Relaxed structures: P2/c GdTaO4(001) on Pnma CaTiO3(010)

1 cell of GdTaO4(001) on 1 of CaTiO3(010), with [100] along [001]; the film is strained by +4.3% and −0.3% in the plane and −1.3% along its normal. The learned potential PET-MAD placed the film on the substrate, for up to three pairs of terminations. DFT then relaxed up to 6 Å on each side of the interface, with the rest of the substrate held and the rest of the film rigid, and the same atoms of each slab alone.

The interface (10 Ca, 7 Gd, 58 O, 7 Ta and 10 Ti atoms), relaxed in r2SCAN+rVV10:
92
Lattice="5.3625 0 0 0 5.4441 0 0 0 50.4" pbc="T T F"
O 3.849 1.16 7.136
O 4.197 3.883 7.133
Ti 5.262 0.09 7.491
Ti 2.783 2.813 7.491
O 1.206 1.425 7.657
O 1.479 4.148 7.659
Ca 2.592 0.178 9.16
Ca 0.092 2.899 9.161
O 3.115 2.633 9.297
O 4.931 5.353 9.297
O 1.131 1.59 10.873
O 1.552 4.312 10.874
Ti 2.668 2.653 11.212
Ti 0.013 5.375 11.214
O 3.813 1.172 11.516
O 4.233 3.894 11.516
O 0.408 0.099 13.083
Ca 5.319 2.497 13.083
O 2.273 2.821 13.083
Ca 2.725 5.219 13.083
O 3.803 1.143 14.684
O 4.24 3.865 14.684
Ti 0 0 14.988
Ti 2.681 2.722 14.988
O 1.122 1.579 15.292
O 1.559 4.302 15.292
Ca 2.637 0.225 16.893
O 3.089 2.623 16.893
Ca 0.044 2.947 16.893
O 4.954 5.345 16.893
O 1.122 1.579 18.494
O 1.559 4.302 18.494
Ti 0 0 18.798
Ti 2.681 2.722 18.798
O 3.803 1.143 19.102
O 4.24 3.865 19.102
O 0.396 0.094 20.703
Ca 5.341 2.52 20.669
O 2.281 2.822 20.685
Ca 2.707 5.21 20.66
O 3.782 1.113 22.261
O 4.226 3.867 22.285
Ti 5.325 0.071 22.589
Ti 2.724 2.757 22.648
O 1.107 1.553 22.862
O 1.519 4.274 22.89
Ca 2.582 0.219 24.341
Ca 0.067 3.048 24.343
O 3.192 2.551 24.467
O 4.821 5.345 24.594
O 0.983 1.615 25.728
O 1.492 4.318 25.939
Ta 0.208 0.069 26.538
Gd 2.718 2.59 26.778
O 4.118 4.369 27.145
O 4.436 1.405 27.885
O 1.462 0.665 28.046
O 1.606 3.343 28.55
Ta 0.422 2.062 29.246
Gd 3.147 5.087 29.221
O 4.51 3.292 29.926
O 4.769 0.709 30.565
O 1.785 1.446 30.568
O 2.032 4.279 31.08
Ta 0.788 0.012 31.851
Gd 3.472 2.539 31.851
O 4.914 4.274 32.623
O 2.14 0.722 33.141
O 5.124 1.444 33.172
O 2.353 3.336 33.689
Ta 1.116 2.155 34.462
Gd 3.795 5.073 34.461
O 5.237 3.335 35.232
O 0.085 0.723 35.783
O 2.466 1.447 35.75
O 2.677 4.279 36.299
Ta 1.434 0.012 37.07
Gd 4.118 2.539 37.07
O 0.197 4.274 37.842
O 2.809 0.773 38.281
O 0.405 1.411 38.438
O 2.986 3.398 38.884
Ta 1.802 2.166 39.661
Gd 4.456 5.112 39.673
O 0.568 3.396 40.433
O 3.201 1.362 40.749
O 0.687 0.863 41.174
O 3.427 4.189 41.549
Gd 4.706 2.538 42.184
Ta 2.046 5.319 42.253
O 0.893 4.13 43.078
O 2.927 1.043 43.339

The strained slab of P2/c GdTaO4(001) alone (7 Gd, 28 O and 7 Ta atoms), relaxed in r2SCAN+rVV10:
42
Lattice="5.3625 0 0 0 5.4441 0 0 0 32" pbc="T T F"
O 4.606 1.055 7.084
O 1.261 4.167 7.357
Gd 2.798 2.536 8.194
Ta 0.097 5.34 8.19
O 4.087 4.187 8.866
O 1.475 0.855 9.277
O 4.339 1.348 9.672
O 1.583 3.383 9.996
Ta 0.364 2.147 10.783
Gd 3.058 5.113 10.767
O 4.55 3.388 11.549
O 1.751 1.409 12.014
O 4.716 0.762 12.163
O 1.96 4.275 12.62
Ta 0.716 0.009 13.392
Gd 3.4 2.535 13.392
O 4.842 4.27 14.164
O 2.068 0.718 14.682
O 5.052 1.44 14.713
O 2.281 3.332 15.23
Ta 1.044 2.151 16.002
Gd 3.723 5.069 16.001
O 5.165 3.331 16.773
O 0.013 0.719 17.324
O 2.394 1.444 17.291
O 2.605 4.275 17.84
Ta 1.362 0.009 18.611
Gd 4.046 2.535 18.611
O 0.125 4.27 19.383
O 2.737 0.769 19.822
O 0.334 1.407 19.979
O 2.914 3.394 20.424
Ta 1.731 2.163 21.202
Gd 4.384 5.108 21.214
O 0.496 3.392 21.974
O 3.129 1.358 22.29
O 0.615 0.859 22.715
O 3.355 4.185 23.09
Gd 4.634 2.534 23.725
Ta 1.974 5.316 23.793
O 0.821 4.126 24.619
O 2.855 1.039 24.879

The interface (10 Ca, 7 Gd, 58 O, 7 Ta and 10 Ti atoms), relaxed in r2SCAN+rVV10:
92
Lattice="5.3625 0 0 0 5.4441 0 0 0 50.4" pbc="T T F"
O 3.027 2.587 6.885
O 5.021 5.307 6.885
Ca 2.774 0.259 7.094
Ca 5.277 2.984 7.095
O 1.096 1.595 8.501
O 1.587 4.319 8.501
Ti 0.003 0.055 8.736
Ti 2.682 2.776 8.736
O 3.775 1.091 9.049
O 4.27 3.814 9.048
O 0.396 0.098 10.696
Ca 5.337 2.506 10.721
O 2.286 2.821 10.696
Ca 2.708 5.226 10.722
O 3.803 1.143 12.279
O 4.24 3.865 12.279
Ti 0 0 12.583
Ti 2.681 2.722 12.583
O 1.122 1.579 12.887
O 1.559 4.302 12.887
Ca 2.637 0.225 14.488
O 3.089 2.623 14.488
Ca 0.044 2.947 14.488
O 4.954 5.345 14.488
O 1.122 1.579 16.089
O 1.559 4.302 16.089
Ti 0 0 16.393
Ti 2.681 2.722 16.393
O 3.803 1.143 16.697
O 4.24 3.865 16.697
O 0.408 0.099 18.298
Ca 5.319 2.497 18.298
O 2.273 2.821 18.298
Ca 2.725 5.219 18.298
O 3.805 1.158 19.856
O 4.228 3.882 19.895
Ti 2.688 2.686 20.19
Ti 0.01 5.427 20.186
O 1.124 1.582 20.487
O 1.541 4.3 20.522
Ca 2.612 0.217 22.126
O 3.127 2.548 22.096
Ca 0.063 2.948 22.135
O 4.913 5.421 22.095
O 1.187 1.473 23.631
O 1.497 4.211 23.575
Ti 0.026 0.104 23.924
Ti 2.75 2.879 23.945
O 4.214 3.868 24.143
O 3.857 1.146 24.563
O 0.483 5.291 25.899
O 2.24 2.901 25.98
Gd 3.842 1.209 26.758
Ta 1.168 4.006 27.008
O 5.061 2.93 27.555
O 2.524 5.009 28.018
O 0.005 0.042 28.383
O 2.405 2.213 28.595
Ta 1.33 0.921 29.477
Gd 4.029 3.85 29.473
O 0.113 2.119 30.251
O 2.705 0.184 30.704
O 0.298 4.947 30.878
O 2.899 3.022 31.322
Gd 4.34 1.282 32.093
Ta 1.655 4.2 32.093
O 0.419 3.017 32.865
O 0.629 0.188 33.414
O 3.008 4.91 33.383
O 3.221 2.08 33.931
Ta 1.984 0.898 34.704
Gd 4.662 3.816 34.703
O 0.742 2.079 35.474
O 3.333 0.191 35.992
O 0.953 4.91 36.025
O 3.545 3.022 36.541
Gd 4.985 1.282 37.313
Ta 2.301 4.2 37.313
O 1.065 3.017 38.084
O 3.676 4.961 38.523
O 1.273 0.154 38.681
O 3.853 2.141 39.126
Ta 2.67 0.91 39.903
Gd 5.324 3.856 39.916
O 1.435 2.139 40.675
O 4.069 0.106 40.991
O 1.555 5.051 41.416
O 4.294 2.933 41.791
Gd 0.211 1.282 42.426
Ta 2.913 4.063 42.495
O 1.761 2.874 43.32
O 3.794 5.23 43.581
